Relaxed surfaces of WPt2 (Immm)

Miller indices refer to the conventional cell with roughly a = 2.8 Å, b = 3.9 Å, c = 8.3 Å. A slab's termination, or an adsorbate's site, needn't be the most stable one. Unless it was free, the lattice is the bulk crystal's, which may come from another functional.

A (110) slab (14 Pt and 7 W atoms), relaxed in PBEsol:
21
Lattice="4.78 0 0 -2.362 4.1557 0 0 0 28.3017" pbc="T T F"
Pt 2.349 1.317 7.374
Pt -0.016 2.693 7.374
W 2.406 4.136 7.473
W 0.787 1.352 9.566
Pt 3.158 2.754 9.643
Pt 0.833 4.106 9.643
Pt 4.006 1.353 11.891
W 1.597 2.745 11.894
Pt -0.803 4.152 11.891
Pt 2.348 1.355 14.151
Pt 0.017 2.711 14.151
W 2.392 4.111 14.151
W 0.769 1.321 16.408
Pt 3.139 2.712 16.411
Pt 0.807 4.07 16.411
Pt 3.988 1.312 18.659
W 1.579 2.714 18.736
Pt -0.83 4.115 18.659
W 2.377 4.086 20.829
Pt 2.381 1.373 20.928
Pt 0.017 2.748 20.928

A (001) slab (8 Pt and 4 W atoms), relaxed in PBEsol:
12
Lattice="2.7608 0 0 0 3.9363 0 0 0 29.8324" pbc="T T F"
Pt 0 0 7.436
W 1.38 1.968 8.714
Pt 0 0 10.11
Pt 1.38 1.968 11.501
W 0 0 12.841
Pt 1.38 1.968 14.198
Pt 0 0 15.635
W 1.38 1.968 16.992
Pt 0 0 18.332
Pt 1.38 1.968 19.723
W 0 0 21.119
Pt 1.38 1.968 22.397

A (013) slab (14 Pt and 7 W atoms), relaxed in PBEsol:
21
Lattice="2.7608 0 0 1.3804 7.2063 0 0 0 28.3266" pbc="T T F"
Pt 1.38 4.129 7.35
Pt 2.761 1.639 7.414
W 2.761 6.458 7.531
W 1.38 2.473 9.601
Pt 2.761 0.094 9.673
Pt 2.761 4.851 9.67
Pt 1.38 0.881 11.944
Pt 2.761 3.303 11.869
W 1.38 5.689 11.902
Pt 2.761 6.534 14.149
W 2.761 1.713 14.163
Pt 1.38 4.098 14.178
Pt 1.38 2.545 16.383
W 2.761 4.943 16.425
Pt 2.761 0.122 16.458
W 1.38 0.953 18.726
Pt 2.761 3.331 18.654
Pt 1.38 5.781 18.657
W 1.38 4.174 20.796
Pt 2.761 1.787 20.912
Pt 2.761 6.503 20.977

A (015) slab (20 Pt and 10 W atoms), relaxed in PBEsol:
30
Lattice="2.7608 0 0 1.3804 10.6728 0 0 0 29.4176" pbc="T T F"
Pt 1.38 9.562 7.45
W 2.761 7.297 8.016
Pt 1.38 4.979 8.292
Pt 2.761 2.564 8.872
W 1.38 0.236 9.363
Pt 1.38 8.561 9.942
Pt 2.761 6.159 10.424
W 1.38 3.821 10.843
Pt 2.761 1.508 11.389
Pt 2.761 9.834 11.961
W 1.38 7.468 12.422
Pt 2.761 5.126 12.897
Pt 1.38 2.773 13.46
W 2.761 0.44 13.947
Pt 2.761 8.772 14.434
Pt 1.38 6.392 14.983
W 2.761 4.05 15.47
Pt 1.38 1.717 15.958
Pt 1.38 10.037 16.521
W 2.761 7.695 16.995
Pt 1.38 5.33 17.456
Pt 2.761 2.983 18.029
W 1.38 0.67 18.575
Pt 1.38 9.005 18.994
Pt 2.761 6.602 19.475
W 1.38 4.254 20.055
Pt 2.761 1.927 20.546
Pt 2.761 10.185 21.126
W 1.38 7.867 21.401
Pt 2.761 5.602 21.968
